Relaxed crystal structures

AcPd2P2 (I4/mmm), relaxed in r2SCAN:
{"group": "I4/mmm", "cell": {"a": 4.334, "c": 9.928}, "sites": [["Ac", "2a", 0, 0, 0], ["Pd", "4d", 0, 0.5, 0.25], ["P", "4e", 0, 0, 0.3839]]}

AcPd2Zn2 (I4/mmm), relaxed in r2SCAN:
{"group": "I4/mmm", "cell": {"a": 4.251, "c": 11.272}, "sites": [["Ac", "2a", 0, 0, 0], ["Zn", "4d", 0, 0.5, 0.25], ["Pd", "4e", 0, 0, 0.378]]}
